Relaxed crystal structures

RbMo3Te3 (P63/m), relaxed in r2SCAN:
{"group": "P6_3/m", "cell": {"a": 10.04, "c": 4.604}, "sites": [["Rb", "2c", "1/3", "2/3", 0.25], ["Mo", "6h", 0.0256, 0.1629, 0.25], ["Te", "6h", 0.349, 0.2946, 0.25]]}

RbAgHgTe2 (I-4m2), relaxed in r2SCAN:
{"group": "I-4m2", "cell": {"a": 4.592, "c": 15.534}, "sites": [["Rb", "2a", 0, 0, 0], ["Ag", "2c", 0, 0.5, 0.25], ["Hg", "2d", 0, 0.5, 0.75], ["Te", "4e", 0, 0, 0.3664]]}

RbTlTe2 (I-4), relaxed in r2SCAN:
{"group": "I-4", "cell": {"a": 13.603, "c": 6.521}, "sites": [["Rb", "8g", 0.0839, 0.228, 0.0127], ["Tl", "8g", 0.9269, 0.2358, 0.5129], ["Te", "8g", 0.1624, 0.6538, -0.0144], ["Te", "4e", 0, 0, 0.2874], ["Te", "4f", 0, 0.5, 0.0346]]}

RbTl3Te4 (C2), relaxed in r2SCAN:
{"group": "I2", "cell": {"a": 13.463, "b": 6.392, "c": 13.413, "beta": 90.49}, "sites": [["Rb", "4c", 0.2294, 0.01, 0.0782], ["Tl", "4c", 0.9267, 1.004, 0.2325], ["Tl", "4c", 0.2334, 0.5119, 0.9112], ["Tl", "4c", 0.077, 0.505, 0.2309], ["Te", "4c", 0.6522, 0.984, 0.1699], ["Te", "4c", 0.8452, 0.0104, 0.6605], ["Te", "2a", 0, 0.282, 0], ["Te", "2a", 0, 0.7173, 0], ["Te", "2b", 0.5, 0.0242, 0], ["Te", "2b", 0.5, 0.4665, 0]]}

RbTl3Te4 (C2/m), relaxed in PBEsol:
{"group": "C2/m", "cell": {"a": 18.5, "b": 6.126, "c": 13.039, "beta": 134.42}, "sites": [["Rb", "4i", 0.0789, 0, 0.345], ["Tl", "4i", 0.2259, 0, 0.8031], ["Tl", "4i", 0.2781, 0, 0.3565], ["Tl", "4i", 0.4143, 0, 0.1805], ["Te", "2a", 0, 0, 0], ["Te", "2b", 0, 0.5, 0], ["Te", "4h", 0, 0.256, 0.5], ["Te", "4i", 0.1719, 0, 0.0178], ["Te", "4i", 0.3341, 0, 0.6813]]}

Rb2W3Mo3Te6 (P-6), relaxed in r2SCAN:
{"group": "P-6", "cell": {"a": 10.076, "c": 4.584}, "sites": [["Rb", "1c", "1/3", "2/3", 0], ["Rb", "1f", "2/3", "1/3", 0.5], ["Mo", "3j", 0.0251, 0.1638, 0], ["W", "3k", 0.9754, 0.8387, 0.5], ["Te", "3j", 0.349, 0.2959, 0], ["Te", "3k", 0.6494, 0.7026, 0.5]]}

RbNbMo2Te3 (P21/m), relaxed in r2SCAN:
{"group": "P2_1/m", "cell": {"a": 9.982, "b": 4.687, "c": 10.154, "beta": 119.7}, "sites": [["Rb", "2e", 0.6748, 0.25, 0.3424], ["Nb", "2e", 0.1778, 0.25, 0.0299], ["Mo", "2e", 0.8685, 0.25, 0.8416], ["Mo", "2e", 0.9717, 0.25, 0.1309], ["Te", "2e", 0.2908, 0.25, 0.3515], ["Te", "2e", 0.0587, 0.25, 0.707], ["Te", "2e", 0.6441, 0.25, 0.9388]]}

Rb2Nb3Re3Te6 (P-6), relaxed in r2SCAN:
{"group": "P-6", "cell": {"a": 10.084, "c": 4.623}, "sites": [["Rb", "1c", "1/3", "2/3", 0], ["Rb", "1f", "2/3", "1/3", 0.5], ["Nb", "3j", 0.0266, 0.1689, 0], ["Re", "3k", 0.9741, 0.8379, 0.5], ["Te", "3j", 0.3567, 0.3022, 0], ["Te", "3k", 0.6539, 0.7096, 0.5]]}

Rb2Ti3Ru3Te6 (P-6), relaxed in r2SCAN:
{"group": "P-6", "cell": {"a": 9.957, "c": 4.564}, "sites": [["Rb", "1c", "1/3", "2/3", 0], ["Rb", "1f", "2/3", "1/3", 0.5], ["Ti", "3j", 0.0287, 0.1681, 0], ["Ru", "3k", 0.9699, 0.83, 0.5], ["Te", "3j", 0.3528, 0.2951, 0], ["Te", "3k", 0.661, 0.7213, 0.5]]}

Rb2Nb3Tc3Te6 (P-6), relaxed in r2SCAN:
{"group": "P-6", "cell": {"a": 10.048, "c": 4.639}, "sites": [["Rb", "1c", "1/3", "2/3", 0], ["Rb", "1f", "2/3", "1/3", 0.5], ["Nb", "3j", 0.0273, 0.169, 0], ["Tc", "3k", 0.9728, 0.8353, 0.5], ["Te", "3j", 0.3564, 0.3003, 0], ["Te", "3k", 0.6558, 0.713, 0.5]]}

Rb2Nb3Tc3Te6 (P-6), relaxed in PBEsol:
{"group": "P-6", "cell": {"a": 9.83, "c": 4.605}, "sites": [["Rb", "1c", "1/3", "2/3", 0], ["Rb", "1f", "2/3", "1/3", 0.5], ["Nb", "3j", 0.0273, 0.1722, 0], ["Tc", "3k", 0.9727, 0.8319, 0.5], ["Te", "3j", 0.3596, 0.3044, 0], ["Te", "3k", 0.6522, 0.7089, 0.5]]}

Rb2Nb3Tc3Te6 (Pm), relaxed in r2SCAN:
{"group": "Pm", "cell": {"a": 10.154, "b": 4.645, "c": 10.015, "beta": 120.73}, "sites": [["Rb", "1a", 0.6667, 0, 0.3333], ["Rb", "1b", 0.3424, 0.5, 0.6706], ["Tc", "1a", 0.1702, 0, 0.0337], ["Nb", "1a", 0.868, 0, 0.8424], ["Nb", "1a", 0.9765, 0, 0.1511], ["Tc", "1b", 0.8384, 0.5, 0.9807], ["Nb", "1b", 0.1444, 0.5, 0.1685], ["Tc", "1b", 0.0352, 0.5, 0.8701], ["Te", "1a", 0.3083, 0, 0.357], ["Te", "1a", 0.0708, 0, 0.7208], ["Te", "1a", 0.6498, 0, 0.947], ["Te", "1b", 0.7223, 0.5, 0.6614], ["Te", "1b", 0.9457, 0.5, 0.3004], ["Te", "1b", 0.3468, 0.5, 0.0477]]}
